Relaxed point defects in Sc2W3O12 (Pbcn)

Each is one defect in a periodic cell, named by the atoms that it adds and removes. Nearby atoms may have rearranged, and its site needn't be the most stable one. Unless it was free, the lattice is the bulk crystal's, which may come from another functional.

Sc in place of one O atom (O47Sc9W12, charge -3), loosely relaxed in r2SCAN:
68
Lattice="0 9.6213 0 0 0 9.7176 13.3645 0 0" pbc="T T T"
O 10.103 3.199 0.041
O 9.785 7.829 0.065
O 3.697 2.324 0.203
O 3.218 6.186 0.206
Sc 4.932 7.273 0.286
Sc 1.429 2.377 0.418
O 12.837 2.923 0.652
O 11.565 5.575 0.794
O 6.938 7.88 0.78
O 8.558 0.697 0.858
W 11.375 3.827 1.107
Sc 3.444 4.35 1.072
W 8.552 8.56 1.139
O 12.497 8.283 1.247
O 7.657 3.451 1.323
O 5.38 5.271 1.489
O 1.211 0.674 1.606
O 4.417 8.132 2.136
W 6.725 4.465 2.442
W 13.341 9.311 2.438
O 10.974 3.532 2.822
O 8.944 8.285 2.862
O 12.092 0.706 3.203
O 7.815 5.681 3.157
W 2.027 3.865 3.535
O 0.353 3.022 3.62
O 6.056 3.403 3.693
O 0.814 8.341 3.664
O 1.757 5.628 3.827
W 4.781 8.534 3.831
O 4.841 0.675 4.064
O 6.373 7.872 4.271
Sc 11.964 2.444 4.379
O 3.352 3.023 4.404
Sc 8.327 7.196 4.532
O 10.208 6.406 4.866
O 3.533 7.84 4.894
O 9.97 1.798 5.014
Sc 1.622 7.111 5.181
Sc 5.071 2.379 5.258
O 7.096 1.666 5.647
O 12.968 6.626 5.604
O 11.668 4.048 5.737
O 8.726 8.872 5.727
W 8.716 1.018 6.003
O 12.75 1.323 6.013
W 11.458 5.796 5.982
O 7.618 6.043 6.106
O 5.437 4.107 6.424
O 1.219 8.757 6.492
O 2.286 5.938 6.774
O 4.323 1.493 7.021
W 0.101 0.271 7.262
W 6.637 5.114 7.281
O 9.053 1.338 7.727
O 11.006 6.162 7.668
O 12.145 8.996 8.086
O 7.724 4.019 8.183
O 1.071 1.23 8.432
O 5.772 6.213 8.401
W 1.818 5.928 8.498
W 4.636 1.208 8.774
O 0.285 6.735 8.849
O 6.342 1.617 9.073
O 4.472 9.054 9.113
Sc 11.73 7.294 9.313
Sc 8.258 2.368 9.372
O 1.904 4.166 9.36

Sc in place of one O atom (O47Sc9W12, charge +2, atomic moments summing to 0.9 μB), loosely relaxed in r2SCAN:
68
Lattice="0 9.6213 0 0 0 9.7176 13.3645 0 0" pbc="T T T"
O 9.785 7.901 0.042
O 10.242 3.051 0.055
Sc 5.098 7.213 0.35
Sc 1.614 2.35 0.49
O 13.096 3.198 0.623
O 6.991 7.978 0.748
O 8.565 0.789 0.848
O 11.389 5.558 0.871
O 7.521 3.579 1.134
W 11.476 3.803 1.081
W 8.587 8.656 1.132
O 1.118 0.534 1.218
O 12.254 8.343 1.382
O 5.446 5.563 1.589
O 4.37 8.311 1.989
O 2.227 3.021 2.32
W 0.011 9.312 2.343
W 6.715 4.584 2.355
O 11.193 3.423 2.801
O 8.957 8.343 2.847
O 7.907 5.674 3.088
O 12.488 0.911 3.305
O 0.97 8.251 3.394
O 5.984 3.568 3.63
W 4.712 8.692 3.688
O 4.618 0.849 3.908
W 2.167 3.681 3.987
O 6.33 8.09 4.091
O 2.149 5.428 4.175
Sc 11.512 2.316 4.501
Sc 8.23 7.208 4.474
O 9.65 1.713 4.811
O 3.516 7.913 4.756
O 10.099 6.441 5.003
Sc 5.137 2.435 5.088
Sc 1.604 7.247 5.092
O 12.98 6.567 5.319
O 1.72 2.738 5.455
O 11.64 4.025 5.627
O 6.889 1.572 5.68
O 8.553 8.811 5.791
W 11.489 5.794 5.895
O 7.283 5.997 5.925
W 8.528 0.947 5.986
O 12.216 1.21 6.118
O 1.029 8.948 6.247
O 5.193 4.01 6.52
O 4.155 1.51 6.755
O 2.098 6.382 6.968
W 13.294 0.323 7.204
W 6.519 5.033 7.206
Sc 2.561 2.585 7.336
O 9.009 1.342 7.641
O 11.301 6.163 7.628
O 7.752 3.985 7.944
O 0.953 1.525 8.135
O 12.329 8.922 8.271
O 5.828 6.092 8.447
W 4.841 0.911 8.479
O 1.953 4.065 8.689
W 1.869 5.9 8.651
O 4.687 8.799 8.769
O 6.4 1.632 8.87
O 3.356 1.897 9.183
O 0.323 6.494 9.247
Sc 8.307 2.438 9.306
Sc 11.675 7.233 9.402
O 3.149 6.552 9.666

Sc in place of one O atom (O47Sc9W12, charge +4, atomic moments summing to 0.9 μB), loosely relaxed in r2SCAN:
68
Lattice="0 9.6213 0 0 0 9.7176 13.3645 0 0" pbc="T T T"
O 9.784 7.881 0
O 3.556 1.838 0.208
Sc 5.008 7.275 0.247
O 10.065 3.098 0.335
Sc 1.516 2.356 0.41
O 12.984 3.13 0.422
O 6.937 7.916 0.568
O 11.475 5.572 0.799
O 8.481 0.696 0.974
W 11.477 3.83 1.114
W 8.52 8.541 1.076
O 12.358 8.386 1.203
O 7.173 3.325 1.435
O 1.039 0.774 1.493
O 5.404 5.591 1.483
O 2.257 3.483 1.961
O 4.425 8.328 1.978
W 13.267 9.338 2.384
W 6.337 4.48 2.469
O 8.818 8.054 2.76
O 11.462 3.499 2.881
O 12.215 0.749 3.397
W 2.987 4.101 3.446
O 7.503 5.395 3.405
O 0.873 8.291 3.429
O 4.998 3.681 3.567
W 4.74 8.674 3.697
O 2.195 5.585 3.882
O 4.727 0.823 4.017
O 6.29 7.963 4.168
Sc 8.217 7.141 4.534
Sc 11.618 2.354 4.569
O 3.474 7.953 4.713
O 10.142 6.395 4.828
O 2.935 3.05 5.03
Sc 1.584 7.22 5.018
O 9.857 1.684 5.166
Sc 5.064 2.358 5.314
O 13.008 6.526 5.317
O 6.943 1.628 5.651
O 11.671 4.025 5.729
W 11.469 5.806 5.845
O 8.536 8.807 5.785
O 13.196 1.628 6.033
W 8.528 0.923 6.11
O 7.6 6.002 6.167
O 5.491 4.01 6.444
O 1.119 8.727 6.405
Sc 2.071 2.608 6.798
O 2.237 6.171 6.767
O 3.898 1.672 7.052
W 0.125 0.282 7.224
W 6.665 5.055 7.332
O 11.182 6.265 7.538
O 8.8 1.229 7.831
O 12.168 9.097 8.058
O 1.311 1.205 8.274
O 7.748 4.013 8.29
O 1.879 3.852 8.358
W 1.877 5.748 8.434
O 5.747 6.149 8.385
W 4.576 1.088 8.701
O 4.489 8.956 8.817
O 6.222 1.627 8.92
O 0.329 6.438 8.886
Sc 11.656 7.254 9.295
Sc 8.194 2.363 9.511
O 3.114 6.368 9.516

Sc in place of one O atom (O47Sc9W12, charge -2, atomic moments summing to 2.6 μB), loosely relaxed in r2SCAN:
68
Lattice="0 9.6213 0 0 0 9.7176 13.3645 0 0" pbc="T T T"
O 10.075 3.202 0.047
O 3.238 6.189 0.146
O 9.802 7.834 0.077
O 3.651 2.314 0.201
Sc 4.973 7.292 0.322
Sc 1.41 2.333 0.433
O 12.823 2.911 0.618
O 11.569 5.562 0.789
O 6.964 7.891 0.762
O 8.57 0.71 0.865
W 11.365 3.818 1.091
Sc 3.439 4.318 1.056
W 8.571 8.576 1.141
O 7.613 3.461 1.316
O 12.498 8.269 1.258
O 5.347 5.281 1.503
O 1.205 0.657 1.622
O 4.43 8.114 2.161
W 6.71 4.483 2.445
W 13.333 9.293 2.451
O 10.992 3.516 2.808
O 8.944 8.302 2.863
O 7.798 5.707 3.145
O 12.097 0.697 3.217
W 2.03 3.866 3.493
O 0.366 3.02 3.567
O 6.05 3.436 3.705
O 0.809 8.33 3.675
O 1.798 5.631 3.816
W 4.78 8.541 3.855
O 4.827 0.682 4.07
O 6.373 7.889 4.297
Sc 11.974 2.445 4.376
O 3.346 3.036 4.399
Sc 8.328 7.209 4.537
O 10.203 6.409 4.874
O 3.534 7.837 4.914
O 9.979 1.804 5.011
Sc 1.627 7.096 5.182
Sc 5.066 2.386 5.264
O 7.104 1.684 5.625
O 12.98 6.605 5.591
O 11.683 4.038 5.73
O 8.731 8.884 5.726
W 8.716 1.03 5.995
O 12.792 1.326 5.998
W 11.463 5.787 5.971
O 7.607 6.055 6.108
O 5.427 4.128 6.425
O 1.231 8.739 6.501
O 2.266 5.932 6.801
O 4.331 1.494 7.008
W 0.119 0.268 7.254
W 6.628 5.126 7.282
O 9.039 1.347 7.718
O 11.049 6.141 7.67
O 12.17 8.997 8.084
O 7.712 4.034 8.182
O 1.085 1.227 8.426
O 5.778 6.223 8.411
W 1.832 5.893 8.538
W 4.614 1.192 8.771
O 0.308 6.747 8.871
O 6.32 1.629 9.077
O 4.444 9.031 9.131
Sc 11.737 7.287 9.304
Sc 8.222 2.367 9.365
O 1.86 4.166 9.365

Sc in place of one W atom (O48Sc9W11, charge -3), loosely relaxed in r2SCAN:
68
Lattice="0 9.6213 0 0 0 9.7176 13.3645 0 0" pbc="T T T"
O 10.159 3.104 0.095
O 9.849 7.906 0.138
Sc 1.63 2.49 0.426
Sc 5.049 7.155 0.381
O 12.953 3.155 0.78
O 7.034 7.912 0.816
O 8.546 0.76 0.932
O 11.41 5.602 0.938
O 7.499 3.547 1.197
W 11.376 3.837 1.188
O 12.575 8.292 1.243
W 8.615 8.623 1.192
O 1.148 0.796 1.638
O 2.408 3.564 1.715
O 5.514 5.61 1.703
O 4.356 8.286 1.98
W 6.766 4.585 2.443
W 13.278 9.43 2.435
O 10.905 3.529 2.864
O 9.004 8.334 2.904
O 11.949 0.806 3.064
O 8.021 5.637 3.15
Sc 1.956 3.911 3.596
O 6.05 3.604 3.716
W 4.788 8.644 3.681
O 5.007 0.769 3.843
O 0.666 8.541 3.766
O 1.873 5.849 3.871
O 0.209 3.082 3.964
O 6.332 7.833 4.078
Sc 11.906 2.449 4.459
Sc 8.299 7.21 4.534
O 3.285 3.092 4.792
O 3.532 8.1 4.795
O 9.834 1.712 4.984
O 10.182 6.546 5.015
Sc 1.604 7.185 5.109
Sc 4.953 2.457 5.169
O 7.074 1.732 5.689
O 12.989 6.499 5.741
O 11.428 4.047 5.82
O 8.521 8.839 5.766
W 8.63 0.992 6.043
O 12.499 1.183 6.043
W 11.408 5.794 6.084
O 7.476 6.027 6.051
O 5.471 3.995 6.614
O 1.227 8.846 6.594
O 4.46 1.171 6.805
O 2.335 6.185 6.864
W 13.321 0.225 7.3
W 6.713 5.028 7.314
O 9.031 1.28 7.773
O 10.992 6.084 7.798
O 7.958 3.997 8.061
O 12.099 8.772 8.084
W 4.78 0.908 8.522
O 0.679 1.274 8.518
W 1.934 5.749 8.526
O 1.842 3.987 8.603
O 5.97 6.054 8.563
O 4.872 8.766 8.81
O 6.336 1.677 8.964
O 0.339 6.435 8.957
Sc 8.296 2.383 9.358
Sc 11.797 7.211 9.388
O 3.476 1.596 9.488
O 3.22 6.403 9.595

Sc in place of one W atom (O48Sc9W11, charge -2, atomic moments summing to 0.8 μB), loosely relaxed in r2SCAN:
68
Lattice="0 9.6213 0 0 0 9.7176 13.3645 0 0" pbc="T T T"
O 10.161 3.082 0.081
O 9.868 7.911 0.163
Sc 1.62 2.489 0.368
Sc 5.073 7.145 0.372
O 12.949 3.136 0.789
O 7.041 7.891 0.818
O 8.536 0.752 0.936
O 11.411 5.586 0.918
O 7.497 3.54 1.194
W 11.369 3.822 1.171
W 8.614 8.618 1.204
O 12.587 8.291 1.264
O 1.194 0.789 1.613
O 2.375 3.548 1.713
O 5.498 5.591 1.712
O 4.37 8.273 1.977
W 6.765 4.575 2.443
W 13.325 9.433 2.423
O 10.902 3.51 2.857
O 8.995 8.337 2.919
O 12.05 0.872 3.068
O 8.018 5.634 3.141
Sc 2.033 3.879 3.598
O 6.059 3.591 3.723
W 4.787 8.619 3.678
O 0.709 8.568 3.775
O 4.996 0.742 3.86
O 1.761 5.819 3.934
O 0.185 3.195 3.989
O 6.324 7.812 4.082
Sc 11.801 2.444 4.466
Sc 8.287 7.194 4.532
O 3.298 3.039 4.798
O 3.509 8.03 4.761
O 9.847 1.707 4.996
O 10.181 6.545 5.029
Sc 4.992 2.432 5.175
Sc 1.594 7.275 5.188
O 7.082 1.725 5.69
O 12.993 6.567 5.708
O 11.51 4.072 5.775
O 8.515 8.829 5.767
O 12.5 1.198 6.003
O 7.468 6.006 6.04
W 8.629 0.975 6.05
W 11.432 5.82 6.073
O 5.459 3.98 6.613
O 1.234 8.889 6.613
O 4.483 1.127 6.782
O 2.328 6.231 6.878
W 13.294 0.254 7.291
W 6.708 5.01 7.309
O 9.025 1.258 7.775
O 11.037 6.083 7.79
O 7.949 3.973 8.051
O 12.094 8.789 8.074
W 4.773 0.895 8.51
O 0.617 1.333 8.5
W 1.932 5.784 8.544
O 1.827 4.021 8.617
O 5.967 6.04 8.557
O 4.857 8.759 8.822
O 6.323 1.665 8.964
O 0.349 6.482 8.981
O 3.446 1.605 9.437
Sc 8.278 2.368 9.363
Sc 11.789 7.214 9.4
O 3.214 6.411 9.624

W in place of one O atom (O47Sc8W13, charge +2, atomic moments summing to 1.8 μB), loosely relaxed in r2SCAN:
68
Lattice="0 9.6213 0 0 0 9.7176 13.3645 0 0" pbc="T T T"
O 3.36 6.43 0.084
O 3.7 2.488 0.164
O 9.965 3.38 0.214
O 9.861 7.805 0.19
Sc 5.115 7.553 0.26
O 12.653 2.682 0.429
Sc 1.253 2.281 0.523
W 3.405 4.485 0.666
O 7.027 8.004 0.741
O 8.667 0.754 0.855
O 11.799 5.464 0.87
W 11.418 3.754 1.145
W 8.643 8.633 1.185
O 7.529 3.365 1.347
O 12.396 8.233 1.447
O 1.247 0.474 1.498
O 5.195 4.976 1.568
O 4.508 8.148 2.124
W 6.678 4.413 2.472
W 0.013 9.271 2.495
O 0.975 3.043 2.562
O 11.22 3.418 2.891
O 8.95 8.358 2.914
W 2.337 4.108 3.006
O 7.691 5.778 3.001
O 12.305 0.832 3.29
O 1.805 5.654 3.713
O 0.864 8.326 3.723
O 6.259 3.434 3.877
W 4.753 8.561 3.851
O 4.656 0.699 4.124
O 3.528 3.293 4.051
O 6.361 7.999 4.308
Sc 8.297 7.174 4.526
Sc 11.578 2.257 4.594
O 3.55 7.726 4.857
O 9.697 1.688 4.96
O 10.154 6.396 5.021
Sc 5.036 2.427 5.227
Sc 1.604 7.109 5.214
O 13.015 6.439 5.548
O 6.87 1.504 5.774
O 11.59 3.955 5.764
O 8.594 8.775 5.846
W 11.468 5.722 6.021
O 7.456 5.993 6.037
W 8.516 0.911 6.07
O 12.669 1.269 6.1
O 1.204 8.708 6.537
O 5.353 4.072 6.566
O 4.169 1.619 7.028
O 2.276 5.974 6.96
W 0.118 0.246 7.329
W 6.583 5.123 7.312
O 8.956 1.308 7.746
O 11.218 6.097 7.745
O 7.722 4.068 8.174
O 12.263 8.943 8.239
O 1.122 1.233 8.44
O 5.8 6.253 8.471
W 4.593 1.349 8.722
W 1.907 5.866 8.688
O 6.294 1.701 8.922
O 0.465 6.756 9.13
O 4.385 9.232 9.103
O 1.671 4.08 9.233
Sc 8.285 2.423 9.366
Sc 11.781 7.239 9.436

W in place of one O atom (O47Sc8W13, charge +4, atomic moments summing to 1.8 μB), loosely relaxed in r2SCAN:
68
Lattice="0 9.6213 0 0 0 9.7176 13.3645 0 0" pbc="T T T"
O 3.288 6.29 0.089
O 3.752 2.534 0.213
O 9.927 3.457 0.226
O 9.792 7.857 0.176
O 12.673 2.946 0.337
Sc 5.128 7.568 0.279
Sc 1.146 2.276 0.412
W 3.714 4.418 0.724
O 6.977 8.056 0.767
O 8.669 0.782 0.949
O 11.673 5.626 0.918
W 11.375 3.897 1.134
W 8.609 8.656 1.231
O 12.411 8.322 1.305
O 7.495 3.322 1.376
O 1.225 0.565 1.453
O 5.235 5.03 1.698
O 4.441 8.062 2.12
O 1.091 3.163 2.408
W 13.349 9.318 2.419
W 6.784 4.378 2.567
O 11.239 3.487 2.866
O 8.918 8.311 2.942
W 2.43 4.102 3.064
O 7.874 5.659 3.078
O 12.27 0.871 3.201
O 0.821 8.328 3.63
O 1.952 5.66 3.719
W 4.757 8.51 3.838
O 6.316 3.407 3.948
O 4.767 0.655 4.103
O 3.526 3.205 4.117
O 6.338 7.858 4.266
Sc 11.509 2.266 4.542
Sc 8.312 7.16 4.612
O 3.525 7.772 4.878
O 9.66 1.648 4.957
O 10.17 6.396 5.032
Sc 1.55 7.202 5.149
Sc 5.098 2.341 5.278
O 13.044 6.394 5.521
O 11.562 3.929 5.747
O 6.884 1.484 5.887
O 8.578 8.748 5.908
O 12.633 1.254 6.001
W 11.484 5.695 6.005
W 8.538 0.883 6.126
O 7.41 5.988 6.125
O 1.187 8.739 6.506
O 5.315 4.03 6.582
O 2.23 6.036 6.931
O 4.187 1.559 7.068
W 0.071 0.276 7.254
W 6.531 5.073 7.361
O 11.238 6.069 7.731
O 9.038 1.277 7.788
O 7.654 3.982 8.191
O 12.224 8.968 8.159
O 1.061 1.31 8.358
W 1.873 5.886 8.628
O 5.708 6.12 8.596
W 4.611 1.311 8.749
O 6.313 1.588 8.943
O 0.399 6.707 9.005
O 4.312 9.219 9.139
O 1.891 4.162 9.23
Sc 8.331 2.381 9.374
Sc 11.666 7.301 9.365

W in place of one O atom (O47Sc8W13, charge +6), loosely relaxed in r2SCAN:
68
Lattice="0 9.6213 0 0 0 9.7176 13.3645 0 0" pbc="T T T"
Sc 1.002 2.25 0.062
O 3.871 2.629 0.235
O 10.147 3.415 0.16
O 3.197 6.141 0.216
Sc 5.247 7.556 0.274
O 9.899 8.118 0.259
O 12.969 3.415 0.686
O 7.07 8.072 0.659
W 3.536 4.344 0.773
O 12.754 8.541 0.931
O 11.488 5.867 0.977
O 8.563 0.911 1.071
W 11.383 4.121 1.206
O 7.569 3.539 1.284
W 8.614 8.772 1.286
O 1.3 1.001 1.55
O 4.951 4.753 1.78
O 4.587 7.916 2.128
W 0.05 9.481 2.266
W 6.738 4.348 2.572
O 12.128 0.859 2.938
O 11.097 3.714 2.904
O 8.819 8.332 2.987
O 7.669 5.69 3.177
W 2.107 3.796 3.379
O 0.803 8.415 3.482
O 0.574 3.032 3.673
O 6.341 3.227 3.843
O 1.985 5.488 3.786
W 4.771 8.456 3.856
O 4.76 0.609 4.08
O 3.404 3.075 4.308
Sc 11.651 2.36 4.396
O 6.309 7.847 4.439
Sc 8.314 7.186 4.709
O 3.463 7.734 4.813
O 9.805 1.693 4.941
O 10.107 6.24 5.027
Sc 1.469 7.217 4.978
Sc 5.203 2.231 5.296
O 13.008 6.389 5.448
O 12.658 1.065 5.679
O 11.657 3.879 5.791
O 7.002 1.464 5.854
O 8.75 8.781 5.913
W 11.477 5.642 5.99
W 8.688 0.92 6.098
O 7.38 6.046 6.257
O 1.183 8.605 6.451
O 5.401 3.947 6.568
O 2.258 6.031 6.869
W 13.332 0.144 7.015
O 4.262 1.478 7.096
W 6.53 5.033 7.421
O 11.241 6.046 7.716
O 9.154 1.338 7.77
O 12.056 8.891 7.863
O 0.839 1.26 8.155
O 7.71 3.99 8.219
W 1.868 5.864 8.533
O 5.603 5.957 8.722
W 4.727 1.291 8.762
O 6.419 1.571 8.918
O 0.356 6.588 8.862
O 2.01 4.094 9.135
O 4.385 9.228 9.186
Sc 11.608 7.381 9.263
Sc 8.482 2.413 9.356

W in place of one O atom (O47Sc8W13, charge -2), loosely relaxed in r2SCAN:
68
Lattice="0 9.6213 0 0 0 9.7176 13.3645 0 0" pbc="T T T"
O 10.116 3.326 0.079
O 9.864 7.881 0.08
Sc 1.649 2.433 0.301
Sc 5.115 7.228 0.347
O 12.967 3.089 0.572
O 7.054 8.054 0.658
O 8.73 0.795 0.927
O 11.621 5.682 0.959
W 11.481 3.917 1.081
W 8.663 8.646 1.135
O 1.528 0.569 1.209
O 7.444 3.44 1.294
O 12.377 8.829 1.376
O 5.611 5.661 1.642
O 2.251 3.356 1.964
O 4.341 8.257 1.982
W 6.679 4.518 2.489
W 0.477 9.478 2.481
O 11.173 3.532 2.793
O 8.941 8.21 2.844
O 1.163 7.966 3.174
O 7.947 5.466 3.319
O 12.481 0.867 3.506
O 5.697 3.59 3.64
W 4.713 8.516 3.701
W 1.989 3.39 3.769
O 4.857 0.642 3.999
O 6.293 7.773 4.018
O 1.558 5.081 4.422
W 0.84 1.365 4.544
Sc 11.674 2.502 4.526
Sc 8.218 7.185 4.535
O 3.53 7.692 4.74
O 9.785 1.744 4.953
Sc 1.548 7.006 4.986
O 2.705 2.061 5.069
Sc 4.707 2.407 5.133
O 10.038 6.677 5.293
O 6.961 1.908 5.568
O 12.901 6.846 5.551
O 11.567 4.246 5.71
O 8.29 8.956 5.67
O 1.215 9.204 5.868
W 8.469 1.087 5.969
O 7.338 5.982 6.015
O 12.688 1.577 6.144
W 11.462 5.98 6.128
O 5.184 4.052 6.493
O 4.576 1.256 6.888
O 2.085 6.454 6.977
W 0.147 0.318 7.214
W 6.496 5.003 7.235
O 8.892 1.356 7.688
O 11.336 6.18 7.878
O 12.36 8.798 7.997
O 7.667 3.935 8.054
O 1.163 1.198 8.351
O 5.836 6.12 8.444
W 4.797 1.002 8.619
O 1.727 4.134 8.716
W 1.906 5.902 8.658
O 4.622 8.872 8.925
O 6.431 1.526 9.087
Sc 8.295 2.424 9.392
O 0.489 6.706 9.358
O 3.642 1.989 9.53
O 3.32 6.365 9.632
Sc 11.951 7.55 9.658

W in place of one O atom (O47Sc8W13, charge -4), loosely relaxed in r2SCAN:
68
Lattice="0 9.6213 0 0 0 9.7176 13.3645 0 0" pbc="T T T"
O 9.929 8.013 0.012
O 10.039 3.058 0.231
O 3.123 6.488 0.192
Sc 4.981 7.284 0.346
Sc 1.716 2.634 0.437
O 7.061 7.926 0.564
O 12.893 3.129 0.713
O 7.089 3.613 0.919
O 11.31 5.59 0.924
O 8.511 0.761 0.994
W 8.621 8.599 1.07
W 11.347 3.819 1.191
O 12.683 8.35 1.268
W 3.433 4.847 1.468
O 1.298 0.853 1.715
O 5.127 5.989 1.892
O 4.42 8.624 1.874
W 6.131 4.349 2.262
W 0.15 9.377 2.493
O 8.982 8.073 2.73
O 11.082 3.489 2.923
O 7.285 5.589 3.21
O 12.242 0.733 3.286
O 0.528 3.089 3.503
O 6.01 3.114 3.531
W 2.176 4.048 3.458
W 4.75 8.63 3.637
O 0.987 8.428 3.736
O 6.413 8.139 4.011
O 4.625 0.694 4.124
O 1.765 5.681 4.168
Sc 8.126 6.978 4.335
Sc 12.203 2.489 4.42
O 3.392 3.24 4.564
O 3.621 7.71 4.665
O 10.115 6.367 4.974
O 10.073 1.782 5.143
Sc 5.075 2.42 5.186
Sc 1.769 7.128 5.466
O 7.144 1.684 5.597
O 8.69 8.866 5.583
O 11.875 4.162 5.689
O 12.96 6.823 5.658
W 8.731 0.975 6
W 11.5 5.874 5.998
O 12.873 1.362 6.092
O 7.404 6.174 6.153
O 5.483 4.032 6.505
O 1.474 8.893 6.627
O 4.278 1.375 6.828
O 2.415 6.105 7.194
W 0.158 0.24 7.337
W 6.675 5.052 7.33
O 11.124 6.097 7.73
O 8.941 1.203 7.777
O 7.943 3.981 7.986
O 12.269 8.757 8.007
W 4.672 0.904 8.494
O 1.371 3.77 8.454
O 5.867 5.958 8.628
O 4.702 8.739 8.599
O 0.826 1.137 8.682
W 1.845 5.46 8.84
O 6.297 1.523 8.922
O 0.312 6.301 9.286
Sc 8.15 2.379 9.382
Sc 11.879 7.213 9.416
O 3.46 1.566 9.586

W in place of one O atom (O47Sc8W13, charge +3, atomic moments summing to 0.9 μB), loosely relaxed in r2SCAN:
68
Lattice="0 9.6213 0 0 0 9.7176 13.3645 0 0" pbc="T T T"
O 3.667 2.553 0.134
O 3.33 6.294 0.061
O 9.96 3.401 0.233
Sc 5.112 7.573 0.234
O 9.833 7.851 0.179
O 12.666 2.732 0.41
Sc 1.239 2.285 0.544
O 6.995 7.994 0.732
W 3.548 4.438 0.788
O 11.806 5.506 0.825
O 8.607 0.765 0.879
W 11.427 3.801 1.133
W 8.607 8.643 1.191
O 7.521 3.354 1.361
O 12.4 8.247 1.395
O 1.242 0.482 1.476
O 5.194 4.95 1.677
O 4.475 8.072 2.105
W 6.744 4.391 2.537
W 13.361 9.28 2.463
O 0.977 3.026 2.587
O 11.256 3.472 2.882
O 8.917 8.352 2.913
W 2.354 4.067 3.043
O 7.775 5.738 3.028
O 12.286 0.837 3.255
O 1.827 5.624 3.723
O 0.847 8.323 3.685
W 4.746 8.519 3.828
O 6.352 3.404 3.937
O 4.685 0.661 4.093
O 3.545 3.239 4.072
O 6.35 7.946 4.281
Sc 11.586 2.274 4.575
Sc 8.309 7.182 4.564
O 3.541 7.714 4.857
O 9.708 1.701 4.973
O 10.152 6.382 5.001
Sc 5.078 2.368 5.227
Sc 1.57 7.144 5.176
O 13.013 6.447 5.538
O 6.884 1.465 5.805
O 11.602 3.956 5.766
O 8.63 8.769 5.864
W 11.468 5.722 6.006
W 8.545 0.905 6.087
O 12.704 1.283 6.069
O 7.426 5.994 6.058
O 1.218 8.721 6.544
O 5.353 4.028 6.569
O 2.215 5.927 6.928
O 4.163 1.58 7.008
W 0.142 0.285 7.319
W 6.557 5.105 7.321
O 11.203 6.115 7.725
O 8.977 1.308 7.765
O 7.701 4.063 8.189
O 12.274 8.999 8.226
O 1.145 1.298 8.427
O 5.739 6.209 8.494
W 1.866 5.892 8.644
W 4.572 1.362 8.703
O 6.264 1.707 8.92
O 0.439 6.817 8.98
O 4.345 9.257 9.123
Sc 8.303 2.425 9.364
O 1.686 4.224 9.408
Sc 11.729 7.284 9.392

W in place of one O atom (O47Sc8W13, charge +1, atomic moments summing to 0.9 μB), loosely relaxed in r2SCAN:
68
Lattice="0 9.6213 0 0 0 9.7176 13.3645 0 0" pbc="T T T"
O 3.686 2.425 0.15
O 9.98 3.315 0.199
O 3.315 6.492 0.168
O 9.858 7.785 0.185
Sc 5.065 7.549 0.256
O 12.671 2.682 0.416
Sc 1.306 2.309 0.582
W 3.38 4.459 0.697
O 7.018 7.96 0.737
O 8.633 0.723 0.822
O 11.758 5.444 0.872
W 11.423 3.722 1.138
W 8.627 8.605 1.17
O 7.558 3.372 1.351
O 1.26 0.47 1.534
O 12.406 8.22 1.456
O 5.192 4.929 1.573
O 4.525 8.182 2.132
O 0.932 3.086 2.538
W 6.686 4.409 2.474
W 0.018 9.265 2.51
O 11.208 3.39 2.885
W 2.347 4.136 2.932
O 8.945 8.355 2.903
O 7.676 5.796 3.002
O 12.295 0.822 3.296
O 1.836 5.695 3.726
O 0.848 8.333 3.756
O 6.312 3.429 3.89
W 4.763 8.588 3.858
O 3.57 3.344 4.011
O 4.661 0.726 4.111
O 6.372 8.024 4.323
Sc 8.292 7.181 4.523
Sc 11.596 2.253 4.597
O 9.699 1.71 4.949
O 3.559 7.772 4.872
O 10.154 6.409 5.022
Sc 4.986 2.472 5.194
Sc 1.631 7.054 5.204
O 13.012 6.437 5.578
O 6.867 1.515 5.756
O 11.577 3.959 5.761
O 8.598 8.791 5.834
W 11.462 5.724 6.029
O 7.462 6.008 6.046
W 8.511 0.929 6.052
O 12.668 1.271 6.114
O 1.205 8.707 6.542
O 5.352 4.095 6.553
O 4.15 1.64 6.999
O 2.339 6.003 6.997
W 0.122 0.236 7.342
W 6.576 5.135 7.314
O 8.948 1.327 7.729
O 11.195 6.086 7.752
O 7.714 4.08 8.182
O 12.266 8.917 8.244
O 1.112 1.209 8.467
O 5.781 6.259 8.466
W 4.583 1.342 8.693
W 1.94 5.86 8.724
O 6.284 1.715 8.914
O 0.447 6.693 9.149
O 4.391 9.21 9.051
O 1.718 4.048 9.189
Sc 8.263 2.417 9.362
Sc 11.802 7.223 9.446
